Relaxed structures: amorphous Zn42Sn31Zr22In5 oxide

A learned potential made each cell by melting and quenching, and DFT then relaxed it at 0 K.

A cell of the glass, with its volume free (In2O62Sn12Zn17Zr9), relaxed in r2SCAN+rVV10:
102
Lattice="10.7191 0 0 0 10.7191 0 0 0 10.7191" pbc="T T T"
O 0.879 7.029 0.144
Sn 4.282 2.189 0.203
O 7.475 5.008 0.159
O 6.53 7.687 0.168
O 2.285 9.485 0.406
Sn 8.376 8.785 0.518
O 10.161 9.816 0.528
O 3.51 6.69 0.611
O 8.603 2.623 0.738
O 6.243 1.789 0.854
O 4.887 4.002 1.154
Zn 10.478 3.049 1.274
Sn 1.677 5.861 1.512
O 5.129 9.801 1.454
Zr 6.999 3.71 1.593
Zn 5.805 6.833 1.714
O 7.884 10.298 1.794
O 8.842 7.451 1.884
Zr 3.384 8.956 2.049
O 3.817 1.521 2.063
Zn 10.071 0.023 2.205
O 10.559 5.038 2.158
Zr 6.217 0.475 2.46
O 2.195 4.178 2.462
O 10.486 1.806 2.79
O 6.788 5.576 2.791
O 2.182 7.235 2.941
Sn 3.813 3.189 3.149
O 4.764 7.707 3.119
Zr 8.964 6.043 3.165
O 8.317 3.836 3.287
O 5.89 2.677 3.537
O 2.716 9.839 3.605
O 10.391 9.658 3.766
Zn 0.789 4.634 3.92
O 7.891 0.818 4.033
O 4.46 4.862 4.054
Zn 0.792 8.158 4.086
Sn 9.274 2.347 4.266
O 5.42 10.574 4.256
O 10.397 6.59 4.434
Zn 6.063 8.391 4.479
O 7.91 8.306 4.587
Zr 6.505 4.691 4.749
Zr 3.641 6.682 4.669
O 2.899 2.455 4.922
O 2.156 5.258 5.073
Sn 8.906 9.96 5.054
O 10.704 3.462 5.187
O 8.26 5.502 5.339
Sn 3.637 10.398 5.271
O 5.773 6.523 5.394
In 6.308 1.479 5.572
O 10.096 0.971 5.741
O 1.827 7.748 5.842
O 4.382 8.582 5.777
O 8.073 2.775 5.949
O 1.852 0.044 6.048
Zn 9.067 7.114 6.04
Zr 1.264 2.026 6.211
Zn 3.686 3.96 6.189
O 5.583 3.53 6.275
O 7.663 0.012 6.628
O 4.636 0.779 6.61
O 9.718 8.854 6.598
O 3.767 6.015 6.701
Zn 9.301 4.437 6.765
Zn 0.903 9.243 6.803
Zr 1.6 5.971 6.895
O 1.996 3.812 7.347
Zr 5.134 7.396 7.36
Sn 8.915 1.424 7.452
O 10.386 6.028 7.467
O 10.358 2.83 7.717
O 7.086 7.724 7.762
Zn 6.347 3.659 8.115
Zn 3.853 1.319 8.218
Zn 8.406 9.228 8.169
O 1.846 1.368 8.256
O 7.975 4.847 8.257
O 9.777 0.05 8.626
O 1.265 9.041 8.699
O 7.663 2.204 8.797
O 5.48 5.814 8.769
O 2.355 6.15 8.833
O 4.266 8.44 8.929
O 4.735 3.087 9.07
Sn 1.147 3.066 9.189
Sn 7.312 6.424 9.409
Zn 10.458 6.248 9.484
O 8.992 7.565 9.645
Zn 8.727 3.722 9.756
Sn 2.498 7.91 9.831
O 7.384 9.982 9.814
O 4.239 0.498 9.887
In 3.979 5.025 9.918
Sn 0.676 10.58 9.864
O 10.587 4.344 10.094
Zn 5.424 9.624 10.116
Zn 7.79 1.066 10.446
O 2.61 3.547 10.497
O 0.605 1.696 10.631

A cell of the glass, with its volume free (In2O59Sn12Zn16Zr8), relaxed in r2SCAN+rVV10:
97
Lattice="10.5798 0 0 0 10.5798 0 0 0 10.5798" pbc="T T T"
Sn 2.357 1.113 0.066
Zn 6.808 5.145 0.149
Zn 2.123 5.489 0.11
O 8.877 5.029 0.183
O 9.163 7.609 0.393
Zn 5.058 7.765 0.636
Zn 8.23 0.882 0.666
O 1.855 9.842 0.738
O 4.468 0.938 0.822
O 1.123 7.145 0.751
O 6.297 3.468 0.854
O 6.176 9.486 1.099
O 9.645 10.142 1.12
O 9.393 2.366 1.339
O 6.446 6.628 1.336
Zn 7.96 8.798 1.343
O 0.575 4.594 1.418
Sn 4.5 2.997 1.475
O 3.37 4.636 1.717
O 3.571 7.253 1.751
Zr 10.006 6.205 1.945
O 1.875 1.807 1.974
O 7.138 1.208 2.227
Zn 7.762 3.112 2.307
Zr 2.189 8.574 2.434
In 10.54 0.962 2.574
Sn 5.591 0.12 2.694
Zn 1.531 3.66 2.757
O 8.394 4.983 2.785
O 0.207 8.048 2.824
O 8.243 7.888 3.074
O 3.84 9.8 3.142
O 4.663 1.996 3.245
Zr 3.831 5.837 3.31
Sn 6.912 6.326 3.283
O 5.583 4.682 3.455
Zn 2.87 0.994 3.572
O 1.349 10.249 3.68
O 9.199 0.145 3.968
O 10.462 5.74 4.025
O 5.276 7.213 3.961
O 0.256 2.723 4.118
O 2.696 7.418 4.173
O 2.589 4.426 4.276
Sn 9.585 8.817 4.292
O 7.961 2.881 4.398
Zn 5.916 3.112 4.519
O 5.903 10.163 4.682
Zr 9.021 4.508 4.935
O 7.78 6.128 5.125
Zn 1.169 6.709 5.111
In 4.356 8.59 5.193
Zn 9.358 1.578 5.267
O 2.696 1.716 5.397
Sn 1.568 3.375 5.708
O 0.486 8.465 5.685
Zn 1.385 10.316 5.671
O 8.598 8.967 6.057
O 5.666 2.276 6.194
O 10.291 3.738 6.42
Sn 6.93 9.936 6.377
O 3.225 10.046 6.43
O 5.136 5.309 6.555
O 1.586 5.46 6.552
O 6.06 8.131 6.625
O 0.23 0.981 6.654
O 7.732 4.29 6.819
O 8.097 1.042 6.895
O 3.409 7.545 6.93
Zr 4.016 1.465 6.996
Zr 6.838 6.253 7.009
O 3.068 3.368 7.329
Sn 3.383 5.608 7.364
Zn 10.087 8.362 7.373
O 5.516 0.01 7.652
Sn 7.108 2.658 7.688
O 9.264 6.615 7.667
Zn 10.543 5.173 7.753
Sn 3.2 9.021 8.245
Sn 9.747 0.926 8.343
O 5.456 2.343 8.806
O 1.376 8.545 8.756
O 9.644 9.599 8.835
O 3.287 0.496 8.896
O 8.861 2.672 8.905
O 6.777 6.05 9.007
Zn 4.155 3.705 9.134
O 0.818 4.59 9.335
O 3.622 5.551 9.332
Zn 8.652 6.502 9.474
O 7.456 0.468 9.58
O 4.634 8.816 9.619
Zr 5.553 0.134 9.777
O 0.531 1.587 9.807
Sn 10.158 3.5 10.431
O 3.118 2.939 10.5
Zr 0.204 8.825 10.47

A cell of the glass, with its volume free (In2O61Sn12Zn16Zr9), relaxed in r2SCAN+rVV10:
100
Lattice="10.6465 0 0 0 10.6465 0 0 0 10.6465" pbc="T T T"
O 1.219 0.694 0.166
O 8.934 2.77 0.215
O 6.648 4.355 0.244
Zn 5.139 10.279 0.219
O 6.478 1.151 0.259
O 10.131 5.098 0.403
O 3.992 3.842 0.461
O 8.75 9.899 0.561
O 1.997 6.112 0.821
Zn 10.381 1.757 0.986
Zr 2.939 2.178 0.975
O 8.195 6.825 1.043
O 5.289 6.484 1.175
Zn 3.537 7.119 1.208
O 3.594 0.287 1.259
Sn 2.054 9.701 1.308
O 1.226 3.123 1.417
Zr 8.372 4.448 1.356
Sn 9.624 8.232 1.636
O 6.08 9.465 1.669
Zr 7.446 0.452 1.873
Zr 5.408 4.14 1.954
Sn 0.8 5.059 1.971
Sn 6.61 7.598 2.188
O 7.163 2.893 2.304
O 0.339 9.563 2.404
O 9.321 1.111 2.515
O 4.394 2.437 2.607
O 2.775 8.322 2.63
O 7.051 5.431 2.794
O 10.626 6.893 2.812
O 9.684 4.288 3.013
O 8.203 8.782 2.975
O 1.841 5.35 3.602
O 1.438 1.095 3.749
O 4.612 4.932 3.75
Zn 8.259 2.956 3.947
Sn 10.338 0.263 3.997
O 6.937 0.711 3.964
O 5.799 7.501 4.06
Zr 1.688 7.475 4.201
Sn 5.21 1.674 4.409
Zn 9.852 5.605 4.484
O 4.177 10.516 4.61
Sn 6.314 5.576 4.657
O 6.467 3.394 4.902
Zn 8.149 8.474 4.907
In 2.971 4.266 4.951
O 8.153 6.591 5.128
Zn 5.051 8.925 5.109
O 9.271 1.806 5.156
O 1.406 9.328 5.219
O 3.52 2.316 5.31
Zr 2.408 0.507 5.444
O 9.362 9.909 5.421
O 2.882 6.643 5.566
O 0.233 6.87 5.643
O 8.955 4.378 5.921
O 1.018 4.142 5.996
O 6.81 9.369 6.053
Zr 7.752 0.668 6.233
O 5.816 1.261 6.43
O 0.865 1.395 6.563
Sn 10.169 2.948 6.672
O 6.306 5.532 6.658
Zn 0.181 8.713 6.792
Zn 6.442 3.444 6.873
O 3.481 4.67 7.035
Zr 1.531 5.843 7.098
Sn 8.532 6.015 7.096
O 4.608 8.285 7.051
Zn 4.537 6.357 7.15
O 8.103 2.397 7.536
O 2.837 0.145 7.574
O 9.061 7.948 7.639
Zn 4.53 1.233 8.029
O 1.675 7.741 7.987
Sn 6.226 9.072 7.978
O 10.302 5.527 8.067
O 7.735 10.516 8.188
Zn 3.17 8.976 8.397
O 0.023 10.138 8.423
O 5.414 2.992 8.523
Sn 1.306 1.039 8.621
O 10.644 2.569 8.65
O 7.83 5.437 8.881
O 1.927 5.025 9.041
O 4.896 10.168 8.994
Sn 3.776 4.192 9.064
O 4.572 6.03 9.103
Zr 9.041 9.318 9.252
O 2.9 2.226 9.405
O 7.062 8.114 9.467
In 7.287 2.595 9.588
Zn 0.27 4.174 9.563
Zn 9.251 6.382 9.793
Zn 6.292 6.215 9.915
Zn 1.522 7.072 9.86
O 10.343 7.924 10.368
O 2.782 8.606 10.443

A cell of the glass, with its volume free (In2O59Sn12Zn16Zr8), relaxed in r2SCAN+rVV10:
97
Lattice="10.6892 0 0 0 10.6892 0 0 0 10.6892" pbc="T T T"
Zn 6.642 4.888 0.032
Sn 5.268 7.681 0.174
Sn 0.268 0.724 0.382
O 9.575 2.359 0.414
Zr 1.786 8.251 0.726
Zn 3.344 1.83 0.843
O 5.229 5.887 1.079
Zn 0.456 3.523 1.201
O 0.113 9.44 1.224
Zr 7.747 1.774 1.251
O 8.18 7.985 1.29
O 7.927 4.447 1.49
O 2.136 6.296 1.58
O 5.444 8.764 1.807
O 8.445 10.607 1.801
Zn 8.572 6.211 1.859
O 6.111 2.495 2.158
O 3.33 3.274 2.151
Sn 3.739 5.19 2.206
O 0.59 1.237 2.327
O 2.656 9.074 2.401
O 10.288 7.037 2.453
O 3.613 0.757 2.642
Sn 9.364 8.97 2.628
O 0.419 4.118 2.952
O 8.514 2.268 3.095
Zr 7.267 4.096 3.443
Sn 0.958 5.97 3.392
Zr 4.582 9.477 3.4
Sn 1.741 10.621 3.443
O 7.376 6.143 3.522
Zr 4.656 2.331 3.632
O 5.093 4.529 3.631
O 2.842 5.746 4.003
O 0.128 9.45 3.983
Zr 10.299 2.484 4.147
O 5.769 0.233 4.331
O 8.322 8.631 4.439
Zn 7.505 1.102 4.649
O 8.902 4.232 4.681
O 5.128 7.865 4.727
O 1.202 1.276 4.845
O 3.054 9.817 4.826
O 6.447 2.779 4.873
Zn 4.426 5.835 5.112
Sn 7.056 7.171 5.163
O 0.303 6.406 5.26
O 3.877 2.049 5.445
O 9.158 1.416 5.502
O 0.457 3.539 5.72
In 10.07 8.405 5.666
Zn 2.141 2.579 6.028
Zn 4.837 0.576 6.217
O 6.08 5.601 6.199
Sn 9.817 4.916 6.33
Zn 6.744 3.708 6.536
Zn 2.206 10.075 6.477
O 8.637 6.671 6.575
Zn 4.574 8.225 6.725
O 3.577 6.482 6.934
Zn 1.655 6.583 6.919
O 6.621 8.274 6.936
O 1.073 8.416 6.947
Zn 10.252 1.202 7.04
O 9.437 9.851 7.077
Zn 7.592 10.002 7.198
O 6.444 0.782 7.387
O 3.989 9.901 7.443
O 2.693 3.638 7.528
O 8.43 3.926 7.479
O 1.154 0.328 7.715
O 0.395 5.429 7.887
O 5.46 3.328 8.007
Zr 4.241 4.93 8.203
Sn 7.467 7.017 8.383
O 10.528 2.625 8.458
Zr 0.215 9.364 8.645
O 9.096 8.092 9.023
Sn 5.934 1.68 9.102
Sn 1.44 3.759 9.068
O 5.729 6.085 9.2
Zn 3.429 10.22 9.293
Sn 9.048 3.617 9.416
Zn 10.235 6.41 9.541
O 8.329 5.599 9.628
O 6.547 8.481 9.601
O 9.677 0.009 9.69
O 0.923 7.695 9.677
O 3.082 4.795 9.788
O 4.178 1.24 9.892
O 7.172 3.042 10.071
O 1.683 10.163 10.191
O 0.017 4.629 10.327
O 3.548 8.39 10.274
O 6.904 0.532 10.43
In 8.131 9.495 10.544
O 1.585 2.345 10.675

A cell of the glass, with its volume free (In2O62Sn12Zn17Zr9), relaxed in r2SCAN+rVV10:
102
Lattice="10.8743 0 0 0 10.8743 0 0 0 10.8743" pbc="T T T"
O 1.333 1.23 0.017
Zr 3.175 2.016 0.113
O 7.514 3.083 0.083
Sn 4.506 6.81 0.074
O 3.552 8.726 0.101
O 0.048 5.891 0.547
O 8.844 8.389 0.482
O 6.562 10.472 0.632
Zr 1.803 9.984 0.734
Sn 10.356 1.649 0.83
O 10.401 10.495 0.759
Zn 1.716 6.602 0.916
Sn 7.161 4.912 0.998
O 3.612 0.181 1.056
Sn 6.607 1.612 1.18
O 6.235 6.912 1.389
Zn 8.416 10.082 1.415
O 3.423 6.25 1.643
Zn 9.713 7.009 1.579
O 2.966 3.151 1.666
O 1.235 8.307 1.791
O 8.531 1.275 1.873
O 6.054 3.649 2.199
O 8.655 5.36 2.353
O 0 2.453 2.567
In 4.09 4.579 2.639
O 1.813 10.578 2.802
O 5.564 0.96 2.872
O 4.53 9.058 3.178
Zn 1.728 2.69 3.255
Zr 5.871 7.611 3.331
O 7.688 9.683 3.291
O 10.137 7.64 3.43
Sn 3.729 0.006 3.562
Zn 9.403 2.104 3.751
Zr 1.098 8.901 3.787
O 5.236 5.809 3.871
Zn 6.781 3.776 3.972
O 2.692 4.25 4.148
O 7.64 7.209 4.147
O 3.071 1.744 4.316
Sn 9.22 5.863 4.342
Sn 6.718 0.217 4.401
O 7.619 1.953 4.485
O 2.024 7.38 4.666
Sn 8.854 8.756 4.76
O 10.49 9.955 4.915
O 0.033 4.999 5.073
O 8.203 4.377 5.188
O 2.639 9.912 5.167
Zn 1.889 5.618 5.268
O 4.999 10.836 5.325
O 10.392 2.086 5.409
O 5.517 3.654 5.494
Zn 3.547 8.197 5.453
Sn 3.541 3.182 5.73
O 5.399 7.797 5.655
Zn 5.341 5.661 5.914
O 9.446 7.22 5.931
O 7.664 9.968 5.895
Zn 7.2 2.953 6.367
Zr 10.693 0.489 6.6
O 1.731 3.157 6.613
O 3.483 5.181 6.616
Zr 10.668 3.744 6.699
Zr 3.636 10.786 7.042
O 4.191 1.856 7.113
O 1.676 0.403 7.245
O 8.232 1.473 7.158
O 6.511 6.251 7.494
Zn 8.614 6.821 7.566
Sn 5.754 8.169 7.639
O 3.713 8.618 7.562
O 9.794 10.055 7.868
Sn 7.793 10.538 7.914
O 9.114 4.402 8.044
O 10.556 2.042 8.079
O 5.746 10.275 8.136
O 6.681 3.234 8.306
O 0.759 4.786 8.346
O 7.686 8.508 8.321
Zn 1.677 2.095 8.387
Zn 2.686 4.961 8.431
Zn 4.975 2.503 8.752
O 9.985 7.107 8.909
Zn 6.614 5.028 8.955
Zn 2.538 8.174 9.024
Zr 8.564 2.506 9.075
O 3.479 0.215 9.203
O 3.087 3.169 9.289
O 8.296 0.606 9.677
Sn 10.211 5.264 9.678
O 2.919 6.407 9.724
O 5.621 8.04 9.746
In 10.059 9.063 9.718
O 1.19 9.167 9.823
O 8.119 5.718 10.271
Zn 7.467 7.648 10.296
O 10.057 3.189 10.431
Zr 4.896 10.204 10.358
O 5.213 1.643 10.545
O 5.473 5.058 10.559

A cell of the glass, with its volume free (In2O59Sn12Zn16Zr8), relaxed in r2SCAN+rVV10:
97
Lattice="10.5267 0 0 0 10.5267 0 0 0 10.5267" pbc="T T T"
Sn 5.612 9.427 0.128
Zn 2.548 9.598 0.15
O 0.35 3.293 0.171
O 8.976 1.167 0.503
O 4.103 0.173 0.815
O 8.029 3.958 0.866
O 2.067 5.099 0.934
Sn 0.456 1.46 1.042
Zr 8.808 9.507 1.016
O 4.535 5.903 1.141
Zn 6.347 6.59 1.135
O 10.049 7.583 1.157
Zr 7.123 2.278 1.272
O 2.356 8.047 1.318
O 6.937 10.504 1.286
O 5.107 2.521 1.68
O 2.311 2.079 1.828
Zr 3.74 4.12 1.866
O 5.352 8.389 1.894
O 0.095 10.149 1.856
Zn 0.738 4.076 2.067
Zn 8.951 6.509 2.384
Zn 3.857 7.255 2.523
Sn 3.812 0.99 2.694
O 8.225 8.543 2.695
O 7.143 6.059 2.78
Zr 0.995 8.575 2.766
O 10.366 2.257 2.912
O 9.859 4.857 3.196
O 7.37 2.324 3.325
Sn 6.518 9.206 3.411
O 2.168 4.519 3.539
O 4.788 4.854 3.543
O 2.705 9.946 3.478
O 5.435 0.269 3.635
O 10.268 7.26 3.761
O 2.427 7.343 3.981
Sn 8.897 3.318 4.108
O 4.053 2.366 4.182
Zn 0.5 1.018 4.406
O 5.271 7.885 4.425
O 0.238 9.644 4.521
Zr 0.809 5.695 4.628
Zr 6.26 5.9 4.576
Zn 5.943 1.827 4.729
O 7.728 9.623 5.006
Sn 3.491 8.767 5.053
Zr 3.573 4.132 5.186
O 7.431 4.272 5.29
Sn 9.376 8.377 5.296
O 9.377 1.869 5.451
O 1.493 2.227 5.614
O 7.994 6.851 5.716
O 10.015 4.437 5.791
O 4.796 5.565 5.925
O 4.176 10.312 6.06
O 2.06 5.173 6.166
O 0.29 7.091 6.189
Zn 8.289 0.493 6.291
O 6.599 1.466 6.578
O 4.221 3.076 6.838
O 3.195 7.804 6.794
In 2.927 1.427 6.976
Sn 10.521 2.74 6.976
Sn 8.383 5.265 6.985
O 9.147 9.227 7.134
O 1.709 10.234 7.198
Zn 5.64 10.354 7.369
Sn 1.703 6.649 7.566
O 5.943 8.079 7.587
Zn 4.926 6.405 7.671
In 6.026 3.119 7.835
O 6.562 5.089 7.932
O 9.634 1.104 8.008
O 8.96 3.62 8.053
Zn 3.307 9.313 8.07
O 1.586 2.785 8.199
Zr 7.702 8.21 8.412
Sn 0.224 9.947 8.437
O 4.144 0.619 8.537
O 8.819 6.534 8.542
O 3.231 5.852 8.741
O 0.608 5.441 8.88
O 1.192 8.137 8.911
O 6.777 10.12 9.006
Zn 8.073 1.094 9.199
Sn 1.995 4.163 9.6
O 9.291 9.207 9.621
O 6.492 2.227 9.689
O 4.043 8.528 9.731
Zn 9.171 3.961 9.919
Zn 10.342 6.997 9.89
O 1.229 0.315 10.042
Zn 4.419 1.732 10.086
O 3.724 3.472 10.259
Zn 3.205 6.806 10.465
O 7.12 7.944 10.473
